Relaxed structures from a DFT study of adsorbed atomic N on the (111) surface of Cu (Fm-3m); unreconstructed, with the B step (close-packed, with a triangular microfacet), on the vicinal (332) surface with terraces 11.7 Å wide, one N per 7.6 Å of step

They can include metastable forms, forms that only their symmetry keeps from distorting, and reference structures, such as a clean host or a free molecule. Many lattices were held, and may come from another functional.

A slab (81 Cu and 1 N atoms), relaxed in PBEsol with the first 39 atoms held:
82
Lattice="7.5721 0 0 0 11.8387 0 0 0 23.9" pbc="T T F"
Cu 1.262 7.534 5.503
Cu 3.786 7.534 5.503
Cu 6.31 7.534 5.503
Cu 0 9.686 5.884
Cu 2.524 9.686 5.884
Cu 5.048 9.686 5.884
Cu 1.262 0 6.264
Cu 3.786 0 6.264
Cu 6.31 0 6.264
Cu 0 2.152 6.645
Cu 2.524 2.152 6.645
Cu 5.048 2.152 6.645
Cu 1.262 4.305 7.025
Cu 3.786 4.305 7.025
Cu 6.31 4.305 7.025
Cu 0 6.457 7.406
Cu 2.524 6.457 7.406
Cu 5.048 6.457 7.406
Cu 1.262 8.61 7.786
Cu 3.786 8.61 7.786
Cu 6.31 8.61 7.786
Cu 0 10.762 8.167
Cu 2.524 10.762 8.167
Cu 5.048 10.762 8.167
Cu 1.262 1.076 8.547
Cu 3.786 1.076 8.547
Cu 6.31 1.076 8.547
Cu 0 3.229 8.928
Cu 2.524 3.229 8.928
Cu 5.048 3.229 8.928
Cu 1.262 5.381 9.308
Cu 3.786 5.381 9.308
Cu 6.31 5.381 9.308
Cu 0 7.534 9.689
Cu 2.524 7.534 9.689
Cu 5.048 7.534 9.689
Cu 1.262 9.686 10.069
Cu 3.786 9.686 10.069
Cu 6.31 9.686 10.069
Cu 0.002 11.836 10.446
Cu 2.522 11.836 10.446
Cu 5.048 11.831 10.436
Cu 3.786 2.147 10.808
Cu 6.31 2.147 10.808
Cu 1.262 2.151 10.808
Cu 0.001 4.308 11.181
Cu 2.523 4.308 11.181
Cu 5.048 4.303 11.18
Cu 3.787 6.447 11.572
Cu 6.309 6.447 11.572
Cu 1.262 6.458 11.579
Cu 2.531 8.601 11.971
Cu 5.048 8.596 11.956
Cu 7.565 8.601 11.971
Cu 1.262 10.753 12.347
Cu 3.782 10.751 12.333
Cu 6.315 10.751 12.333
Cu 0.011 1.077 12.706
Cu 2.513 1.077 12.706
Cu 5.048 1.073 12.694
Cu 3.786 3.245 13.047
Cu 6.31 3.245 13.047
Cu 1.262 3.248 13.056
Cu 2.526 5.429 13.488
Cu 5.048 5.42 13.479
Cu 7.57 5.429 13.488
Cu 1.262 7.524 13.86
Cu 3.8 7.525 13.856
Cu 6.296 7.525 13.856
Cu 5.048 9.675 14.189
Cu 2.593 9.636 14.303
Cu 7.503 9.636 14.303
Cu 3.807 0.022 14.577
Cu 6.289 0.022 14.577
Cu 1.262 0.088 14.704
Cu 2.529 2.185 14.939
Cu 5.048 2.155 14.943
Cu 7.567 2.185 14.939
Cu 3.792 4.275 15.246
Cu 6.305 4.275 15.246
Cu 1.262 4.29 15.256
N 1.262 10.243 15.385

A slab (81 Cu and 1 N atoms), relaxed in PBEsol with the first 39 atoms held:
82
Lattice="7.5721 0 0 0 11.8387 0 0 0 23.9" pbc="T T F"
Cu 1.262 7.534 5.503
Cu 3.786 7.534 5.503
Cu 6.31 7.534 5.503
Cu 0 9.686 5.884
Cu 2.524 9.686 5.884
Cu 5.048 9.686 5.884
Cu 1.262 0 6.264
Cu 3.786 0 6.264
Cu 6.31 0 6.264
Cu 0 2.152 6.645
Cu 2.524 2.152 6.645
Cu 5.048 2.152 6.645
Cu 1.262 4.305 7.025
Cu 3.786 4.305 7.025
Cu 6.31 4.305 7.025
Cu 0 6.457 7.406
Cu 2.524 6.457 7.406
Cu 5.048 6.457 7.406
Cu 1.262 8.61 7.786
Cu 3.786 8.61 7.786
Cu 6.31 8.61 7.786
Cu 0 10.762 8.167
Cu 2.524 10.762 8.167
Cu 5.048 10.762 8.167
Cu 1.262 1.076 8.547
Cu 3.786 1.076 8.547
Cu 6.31 1.076 8.547
Cu 0 3.229 8.928
Cu 2.524 3.229 8.928
Cu 5.048 3.229 8.928
Cu 1.262 5.381 9.308
Cu 3.786 5.381 9.308
Cu 6.31 5.381 9.308
Cu 0 7.534 9.689
Cu 2.524 7.534 9.689
Cu 5.048 7.534 9.689
Cu 1.262 9.686 10.069
Cu 3.786 9.686 10.069
Cu 6.31 9.686 10.069
Cu 0 11.836 10.437
Cu 2.52 11.835 10.444
Cu 5.052 11.835 10.444
Cu 1.261 2.148 10.811
Cu 3.786 2.148 10.81
Cu 6.311 2.148 10.811
Cu 0 4.307 11.184
Cu 2.523 4.309 11.181
Cu 5.049 4.309 11.181
Cu 1.262 6.444 11.571
Cu 6.31 6.444 11.571
Cu 3.786 6.453 11.57
Cu 0 8.594 11.973
Cu 2.519 8.596 11.96
Cu 5.053 8.596 11.96
Cu 1.253 10.758 12.345
Cu 3.786 10.76 12.328
Cu 6.319 10.758 12.345
Cu 0 1.066 12.712
Cu 2.514 1.076 12.706
Cu 5.058 1.076 12.706
Cu 3.786 3.256 13.045
Cu 1.265 3.242 13.053
Cu 6.307 3.242 13.053
Cu 0 5.424 13.487
Cu 2.527 5.437 13.487
Cu 5.045 5.437 13.487
Cu 1.269 7.524 13.853
Cu 3.786 7.548 13.867
Cu 6.303 7.524 13.853
Cu 2.544 9.687 14.208
Cu 5.028 9.687 14.208
Cu 0 9.596 14.278
Cu 3.786 0.029 14.564
Cu 1.328 0.042 14.686
Cu 6.244 0.042 14.686
Cu 0 2.183 14.946
Cu 2.539 2.176 14.938
Cu 5.033 2.176 14.938
Cu 1.268 4.278 15.246
Cu 3.786 4.29 15.249
Cu 6.304 4.278 15.246
N 0 10.94 15.497

A slab (81 Cu and 1 N atoms), relaxed in PBEsol with the first 39 atoms held:
82
Lattice="7.5721 0 0 0 11.8387 0 0 0 23.9" pbc="T T F"
Cu 1.262 7.534 5.503
Cu 3.786 7.534 5.503
Cu 6.31 7.534 5.503
Cu 0 9.686 5.884
Cu 2.524 9.686 5.884
Cu 5.048 9.686 5.884
Cu 1.262 0 6.264
Cu 3.786 0 6.264
Cu 6.31 0 6.264
Cu 0 2.152 6.645
Cu 2.524 2.152 6.645
Cu 5.048 2.152 6.645
Cu 1.262 4.305 7.025
Cu 3.786 4.305 7.025
Cu 6.31 4.305 7.025
Cu 0 6.457 7.406
Cu 2.524 6.457 7.406
Cu 5.048 6.457 7.406
Cu 1.262 8.61 7.786
Cu 3.786 8.61 7.786
Cu 6.31 8.61 7.786
Cu 0 10.762 8.167
Cu 2.524 10.762 8.167
Cu 5.048 10.762 8.167
Cu 1.262 1.076 8.547
Cu 3.786 1.076 8.547
Cu 6.31 1.076 8.547
Cu 0 3.229 8.928
Cu 2.524 3.229 8.928
Cu 5.048 3.229 8.928
Cu 1.262 5.381 9.308
Cu 3.786 5.381 9.308
Cu 6.31 5.381 9.308
Cu 0 7.534 9.689
Cu 2.524 7.534 9.689
Cu 5.048 7.534 9.689
Cu 1.262 9.686 10.069
Cu 3.786 9.686 10.069
Cu 6.31 9.686 10.069
Cu 0.002 0.003 10.434
Cu 2.522 0.003 10.434
Cu 5.048 0.001 10.434
Cu 1.262 2.168 10.815
Cu 3.785 2.159 10.81
Cu 6.311 2.159 10.81
Cu 2.53 4.323 11.199
Cu 5.048 4.317 11.191
Cu 7.566 4.323 11.199
Cu 1.262 6.465 11.58
Cu 3.787 6.464 11.581
Cu 6.309 6.464 11.581
Cu 0.013 8.602 11.975
Cu 2.511 8.602 11.975
Cu 5.048 8.612 11.956
Cu 1.262 10.767 12.327
Cu 3.785 10.764 12.317
Cu 6.311 10.764 12.317
Cu 2.526 1.079 12.698
Cu 5.048 1.079 12.688
Cu 7.57 1.079 12.698
Cu 1.262 3.238 13.07
Cu 3.783 3.244 13.062
Cu 6.313 3.244 13.062
Cu 5.048 5.437 13.491
Cu 2.566 5.458 13.518
Cu 7.53 5.458 13.518
Cu 3.812 7.609 13.863
Cu 6.284 7.609 13.863
Cu 1.262 7.638 14.016
Cu 2.527 9.748 14.218
Cu 5.048 9.732 14.218
Cu 7.569 9.748 14.218
Cu 1.262 0.014 14.596
Cu 3.789 0.009 14.583
Cu 6.307 0.009 14.583
N 1.262 5.983 14.841
Cu 5.048 2.112 14.948
Cu 0.006 2.117 14.968
Cu 2.518 2.117 14.968
Cu 1.262 4.203 15.332
Cu 3.816 4.203 15.272
Cu 6.28 4.203 15.272

A slab (81 Cu and 1 N atoms), relaxed in PBEsol with the first 39 atoms held:
82
Lattice="7.5721 0 0 0 11.8387 0 0 0 23.9" pbc="T T F"
Cu 1.262 7.534 5.503
Cu 3.786 7.534 5.503
Cu 6.31 7.534 5.503
Cu 0 9.686 5.884
Cu 2.524 9.686 5.884
Cu 5.048 9.686 5.884
Cu 1.262 0 6.264
Cu 3.786 0 6.264
Cu 6.31 0 6.264
Cu 0 2.152 6.645
Cu 2.524 2.152 6.645
Cu 5.048 2.152 6.645
Cu 1.262 4.305 7.025
Cu 3.786 4.305 7.025
Cu 6.31 4.305 7.025
Cu 0 6.457 7.406
Cu 2.524 6.457 7.406
Cu 5.048 6.457 7.406
Cu 1.262 8.61 7.786
Cu 3.786 8.61 7.786
Cu 6.31 8.61 7.786
Cu 0 10.762 8.167
Cu 2.524 10.762 8.167
Cu 5.048 10.762 8.167
Cu 1.262 1.076 8.547
Cu 3.786 1.076 8.547
Cu 6.31 1.076 8.547
Cu 0 3.229 8.928
Cu 2.524 3.229 8.928
Cu 5.048 3.229 8.928
Cu 1.262 5.381 9.308
Cu 3.786 5.381 9.308
Cu 6.31 5.381 9.308
Cu 0 7.534 9.689
Cu 2.524 7.534 9.689
Cu 5.048 7.534 9.689
Cu 1.262 9.686 10.069
Cu 3.786 9.686 10.069
Cu 6.31 9.686 10.069
Cu 0 0.005 10.442
Cu 2.523 0.001 10.435
Cu 5.049 0.001 10.435
Cu 1.259 2.159 10.824
Cu 3.786 2.157 10.809
Cu 6.313 2.159 10.824
Cu 0 4.313 11.188
Cu 2.52 4.312 11.191
Cu 5.052 4.312 11.191
Cu 1.258 6.447 11.588
Cu 6.314 6.447 11.588
Cu 3.786 6.453 11.573
Cu 0 8.594 11.96
Cu 2.524 8.591 11.959
Cu 5.048 8.591 11.959
Cu 1.263 10.752 12.319
Cu 3.786 10.752 12.319
Cu 6.309 10.752 12.319
Cu 0 1.089 12.733
Cu 2.522 1.078 12.693
Cu 5.05 1.078 12.693
Cu 1.254 3.26 13.084
Cu 3.786 3.254 13.058
Cu 6.318 3.26 13.084
Cu 0 5.441 13.514
Cu 2.526 5.451 13.501
Cu 5.046 5.451 13.501
Cu 1.264 7.561 13.876
Cu 3.786 7.564 13.87
Cu 6.308 7.561 13.876
Cu 0 9.685 14.218
Cu 2.527 9.691 14.217
Cu 5.045 9.691 14.217
Cu 1.267 11.802 14.568
Cu 3.786 11.823 14.576
Cu 6.305 11.802 14.568
Cu 2.541 2.116 14.928
Cu 5.031 2.116 14.928
Cu 0 2.031 15.062
Cu 3.786 4.276 15.23
Cu 1.33 4.31 15.318
Cu 6.242 4.31 15.318
N 0 3.459 16.2

A slab (81 Cu and 1 N atoms), relaxed in PBEsol with the first 39 atoms held:
82
Lattice="7.5721 0 0 0 11.8387 0 0 0 23.9" pbc="T T F"
Cu 1.262 7.534 5.503
Cu 3.786 7.534 5.503
Cu 6.31 7.534 5.503
Cu 0 9.686 5.884
Cu 2.524 9.686 5.884
Cu 5.048 9.686 5.884
Cu 1.262 0 6.264
Cu 3.786 0 6.264
Cu 6.31 0 6.264
Cu 0 2.152 6.645
Cu 2.524 2.152 6.645
Cu 5.048 2.152 6.645
Cu 1.262 4.305 7.025
Cu 3.786 4.305 7.025
Cu 6.31 4.305 7.025
Cu 0 6.457 7.406
Cu 2.524 6.457 7.406
Cu 5.048 6.457 7.406
Cu 1.262 8.61 7.786
Cu 3.786 8.61 7.786
Cu 6.31 8.61 7.786
Cu 0 10.762 8.167
Cu 2.524 10.762 8.167
Cu 5.048 10.762 8.167
Cu 1.262 1.076 8.547
Cu 3.786 1.076 8.547
Cu 6.31 1.076 8.547
Cu 0 3.229 8.928
Cu 2.524 3.229 8.928
Cu 5.048 3.229 8.928
Cu 1.262 5.381 9.308
Cu 3.786 5.381 9.308
Cu 6.31 5.381 9.308
Cu 0 7.534 9.689
Cu 2.524 7.534 9.689
Cu 5.048 7.534 9.689
Cu 1.262 9.686 10.069
Cu 3.786 9.686 10.069
Cu 6.31 9.686 10.069
Cu 0 11.824 10.446
Cu 2.522 11.824 10.451
Cu 5.05 11.824 10.451
Cu 1.263 2.133 10.813
Cu 3.786 2.134 10.813
Cu 6.309 2.133 10.813
Cu 0 4.275 11.137
Cu 2.524 4.297 11.17
Cu 5.048 4.297 11.17
Cu 1.276 6.47 11.532
Cu 3.786 6.475 11.542
Cu 6.296 6.47 11.532
Cu 0 8.548 12.046
Cu 2.497 8.564 12.027
Cu 5.075 8.564 12.027
Cu 1.261 10.737 12.349
Cu 3.786 10.73 12.346
Cu 6.311 10.737 12.349
Cu 0 1.07 12.717
Cu 2.526 1.063 12.715
Cu 5.046 1.063 12.715
Cu 1.271 3.239 13.062
Cu 3.786 3.226 13.052
Cu 6.301 3.239 13.062
Cu 0 5.374 13.244
Cu 2.566 5.435 13.397
Cu 5.006 5.435 13.397
Cu 3.786 7.551 13.91
Cu 1.244 7.418 14.167
Cu 6.328 7.418 14.167
Cu 0 9.693 14.246
Cu 2.507 9.68 14.244
Cu 5.065 9.68 14.244
Cu 1.26 0.032 14.604
Cu 3.786 0.023 14.598
Cu 6.312 0.032 14.604
Cu 0 2.246 14.952
Cu 2.496 2.225 14.955
Cu 5.076 2.225 14.955
N 0 6.079 15.027
Cu 3.786 4.315 15.218
Cu 1.252 4.541 15.228
Cu 6.32 4.541 15.228

A slab (81 Cu and 1 N atoms), relaxed in PBEsol with the first 39 atoms held:
82
Lattice="7.5721 0 0 0 11.8387 0 0 0 23.9" pbc="T T F"
Cu 1.262 7.534 5.503
Cu 3.786 7.534 5.503
Cu 6.31 7.534 5.503
Cu 0 9.686 5.884
Cu 2.524 9.686 5.884
Cu 5.048 9.686 5.884
Cu 1.262 0 6.264
Cu 3.786 0 6.264
Cu 6.31 0 6.264
Cu 0 2.152 6.645
Cu 2.524 2.152 6.645
Cu 5.048 2.152 6.645
Cu 1.262 4.305 7.025
Cu 3.786 4.305 7.025
Cu 6.31 4.305 7.025
Cu 0 6.457 7.406
Cu 2.524 6.457 7.406
Cu 5.048 6.457 7.406
Cu 1.262 8.61 7.786
Cu 3.786 8.61 7.786
Cu 6.31 8.61 7.786
Cu 0 10.762 8.167
Cu 2.524 10.762 8.167
Cu 5.048 10.762 8.167
Cu 1.262 1.076 8.547
Cu 3.786 1.076 8.547
Cu 6.31 1.076 8.547
Cu 0 3.229 8.928
Cu 2.524 3.229 8.928
Cu 5.048 3.229 8.928
Cu 1.262 5.381 9.308
Cu 3.786 5.381 9.308
Cu 6.31 5.381 9.308
Cu 0 7.534 9.689
Cu 2.524 7.534 9.689
Cu 5.048 7.534 9.689
Cu 1.262 9.686 10.069
Cu 3.786 9.686 10.069
Cu 6.31 9.686 10.069
Cu 0.002 11.836 10.434
Cu 2.522 11.836 10.434
Cu 5.048 11.837 10.434
Cu 1.262 2.157 10.804
Cu 3.786 2.156 10.803
Cu 6.31 2.156 10.803
Cu 2.525 4.311 11.178
Cu 5.048 4.319 11.179
Cu 7.571 4.311 11.178
Cu 1.262 6.46 11.596
Cu 3.784 6.461 11.579
Cu 6.312 6.461 11.579
Cu 0.007 8.605 11.976
Cu 2.517 8.605 11.976
Cu 5.048 8.611 11.961
Cu 1.262 10.758 12.335
Cu 3.778 10.767 12.328
Cu 6.318 10.767 12.328
Cu 2.526 1.082 12.688
Cu 5.048 1.093 12.679
Cu 7.57 1.082 12.688
Cu 1.262 3.242 13.048
Cu 3.79 3.252 13.046
Cu 6.306 3.252 13.046
Cu 2.531 5.417 13.476
Cu 5.048 5.443 13.493
Cu 7.565 5.417 13.476
Cu 3.808 7.558 13.862
Cu 6.288 7.558 13.862
Cu 1.262 7.469 13.951
Cu 5.048 9.743 14.196
Cu 2.591 9.751 14.3
Cu 7.505 9.751 14.3
Cu 3.802 0.05 14.571
Cu 6.294 0.05 14.571
Cu 1.262 0.056 14.576
Cu 2.526 2.161 14.942
Cu 5.048 2.165 14.943
Cu 7.57 2.161 14.942
N 1.262 8.846 15.143
Cu 1.262 4.271 15.241
Cu 3.787 4.268 15.244
Cu 6.309 4.268 15.244
